Relaxed surfaces of PtSiS (Pca21)

Miller indices refer to the conventional cell with roughly a = 5.8 Å, b = 5.8 Å, c = 5.7 Å. A slab's termination, or an adsorbate's site, needn't be the most stable one. Unless it was free, the lattice is the bulk crystal's, which may come from another functional.

A (010) slab (8 Pt, 8 S and 8 Si atoms), relaxed in r2SCAN:
24
Lattice="5.7459 0 0 0 5.7991 0 0 0 24.3322" pbc="T T F"
S 0.632 0.612 7.039
S 3.505 2.288 7.039
Pt 5.724 2.919 7.87
Pt 2.851 5.779 7.87
Si 2.256 3.499 8.372
Si 5.129 5.2 8.372
Si 2.217 0.633 10.014
Si 5.09 2.266 10.014
Pt 5.741 0.056 10.594
Pt 2.868 2.843 10.594
S 0.593 3.547 11.3
S 3.466 5.152 11.3
S 0.593 0.647 13.033
S 3.466 2.253 13.033
Pt 5.741 2.956 13.738
Pt 2.868 5.743 13.738
Si 2.217 3.533 14.319
Si 5.09 5.166 14.319
Si 2.256 0.599 15.961
Si 5.129 2.3 15.961
Pt 5.724 0.02 16.462
Pt 2.851 2.88 16.462
S 0.632 3.511 17.294
S 3.505 5.188 17.294
